Relaxed surfaces of TlK3Zn7Sn6Sb10 (R3c)

Miller indices refer to the conventional cell with roughly a = 16.7 Å, c = 20.6 Å. A slab's termination, or an adsorbate's site, needn't be the most stable one. Unless it was free, the lattice is the bulk crystal's, which may come from another functional.

A (12-32) slab (18 K, 60 Sb, 36 Sn, 6 Tl and 42 Zn atoms), relaxed in r2SCAN with the first 58 atoms held:
162
Lattice="16.7192 0 0 0.0477 20.428 0 0 0 29.4307" pbc="T T F"
Sn 5.876 3.785 11.981
Sb 10.91 14.058 12.016
Sb 12.008 5.567 12.597
Sn 4.778 15.839 12.631
K 2.197 5.088 12.756
Zn 14.699 5.146 12.837
Sn 15.822 19.243 12.822
Sb 1.011 8.923 12.851
Zn 2.187 15.309 12.868
K 14.644 15.442 12.859
Zn 16.709 1.244 13.1
Zn 0.069 11.367 13.068
Zn 5.491 18.267 13.295
Zn 5.467 7.962 13.359
Zn 11.372 8.029 13.356
Zn 11.396 18.243 13.356
Sb 9.965 3.846 13.618
Sn 14.26 11.552 13.714
Sb 6.793 14.064 13.697
Sb 2.527 1.352 13.781
Sb 1.035 17.469 14.032
Sn 15.799 7.193 14.123
Sb 7.332 9.671 14.076
Sb 9.491 19.946 14.07
Sb 15.129 2.935 14.345
Sb 5.751 5.52 14.287
Sb 1.629 13.076 14.315
Sb 11.057 15.783 14.292
Sn 3.306 8.883 14.578
Sb 13.555 8.917 14.611
Sn 3.329 19.111 14.567
Sb 13.579 19.131 14.611
Sb 7.355 18.377 15.144
Zn 10.523 1.739 15.244
Sb 9.467 8.136 15.199
K 10.58 11.85 15.2
Zn 6.363 11.908 15.282
K 6.26 1.687 15.367
Sn 8.397 5.479 15.402
Sn 8.411 15.708 15.407
Sb 3.672 11.541 15.599
Sn 13.114 1.34 15.665
Sb 14.134 13.151 16.116
Sb 2.673 2.925 16.164
Tl 16.519 10.123 16.313
Tl 16.543 20.337 16.313
K 12.572 5.233 16.419
Sn 0.061 14.216 16.448
Zn 0.093 16.862 16.409
Sn 0.028 4.002 16.463
Zn 4.234 5.145 16.502
Zn 16.733 6.648 16.506
Zn 12.617 15.365 16.498
K 4.237 15.257 16.554
Sb 2.55 7.255 16.834
Sn 14.284 17.41 16.798
Sn 13.138 9.036 17.449
Sb 3.696 19.192 17.414
Sn 7.525 5.427 7.674
Sb 3.551 12.245 7.782
Sb 9.322 15.583 7.823
Sn 13.246 2.113 7.884
K 6.14 1.985 8.51
K 10.613 12.069 8.461
Zn 10.769 1.64 8.556
Zn 8.579 7.678 8.618
Zn 6.026 11.925 8.566
Zn 8.225 17.843 8.581
Sn 5.669 18.54 8.771
Zn 13.907 4.384 8.947
Sb 11.141 8.323 8.937
Sb 1.154 6.315 9.086
Sb 1.726 10.635 9.089
Zn 3.074 14.434 9.051
Sb 15.755 16.491 9.061
Sb 14.961 0.444 9.169
Sb 9.443 3.866 9.223
Zn 2.966 4.454 9.22
Zn 13.909 14.667 9.188
Sn 7.401 14.068 9.28
Sb 2.694 1.891 9.377
Sb 14.124 12.108 9.385
Sb 6.854 9.586 9.454
Sb 9.952 19.743 9.469
K 1.95 18.77 9.645
Sb 5.377 5.488 9.68
Sn 11.695 5.607 9.729
Sn 11.504 15.683 9.68
Sb 5.181 15.862 9.768
K 14.875 8.543 9.888
Sb 15.943 4.8 10.478
Zn 2.143 8.344 10.475
Sb 0.964 14.987 10.494
Zn 14.757 18.509 10.48
Sn 0.149 2.067 10.553
Sn 16.679 12.318 10.573
Sn 4.813 8.084 10.776
Sb 12.01 18.291 10.768
Sb 5.783 19.959 11.319
Sb 11.024 9.746 11.395
Tl 8.156 6.405 11.487
Sn 8.397 0.541 11.6
Zn 4.123 1.764 11.628
Zn 8.439 3.191 11.572
Sn 8.342 10.769 11.598
Zn 12.671 11.99 11.619
Tl 8.003 16.948 11.623
Zn 8.355 13.437 11.67
K 4.184 11.816 11.787
K 12.537 1.516 11.922
K 6.262 8.357 17.428
K 10.537 18.567 17.452
Zn 6.348 18.681 17.618
Sb 9.448 2.001 17.726
Zn 10.533 8.434 17.667
Sn 7.399 12.398 17.669
Zn 8.425 4.415 17.821
Zn 8.413 14.807 17.898
Zn 13.845 1.193 18.181
Zn 3.011 11.434 18.162
Zn 14.024 11.458 18.198
Zn 3.056 1.253 18.272
Sn 5.881 4.5 18.529
Sb 1.623 17.544 18.471
Sb 15.241 7.378 18.559
Sb 10.937 14.858 18.592
Sb 9.397 10.638 18.77
Sn 7.352 0.348 18.856
Sb 15.723 2.879 18.901
Sb 1.136 13.144 18.873
Sb 9.97 6.178 19.047
Sb 2.724 8.98 19.103
Sb 6.804 16.496 19.084
Sb 14.248 19.166 19.074
Sb 5.165 12.373 19.522
Sn 11.749 2.069 19.579
Zn 14.319 5.108 19.568
Sn 11.661 12.227 19.604
K 14.524 15.15 19.748
Zn 2.57 15.331 19.661
Sb 5.196 2.025 19.834
K 2.346 4.917 19.833
Sb 1.118 1.424 20.131
Sb 15.796 11.671 20.15
Sn 0.118 8.928 20.544
Sn 0.115 19.134 20.511
Sb 11.928 4.781 20.613
Zn 4.906 8.767 20.743
Zn 12.149 18.963 20.701
Tl 8.21 3.412 20.823
Sb 5.86 6.294 20.781
Zn 7.741 10.157 20.817
Sn 4.958 14.973 20.788
K 12.294 8.443 20.865
Sb 10.916 16.619 20.856
K 4.461 18.876 20.862
Zn 9.119 20.385 20.852
Tl 8.008 13.47 21.013
Sn 8.37 7.437 21.134
Sn 8.347 17.746 21.144
Sb 11.238 0.639 21.99
Sn 5.591 10.98 22.038
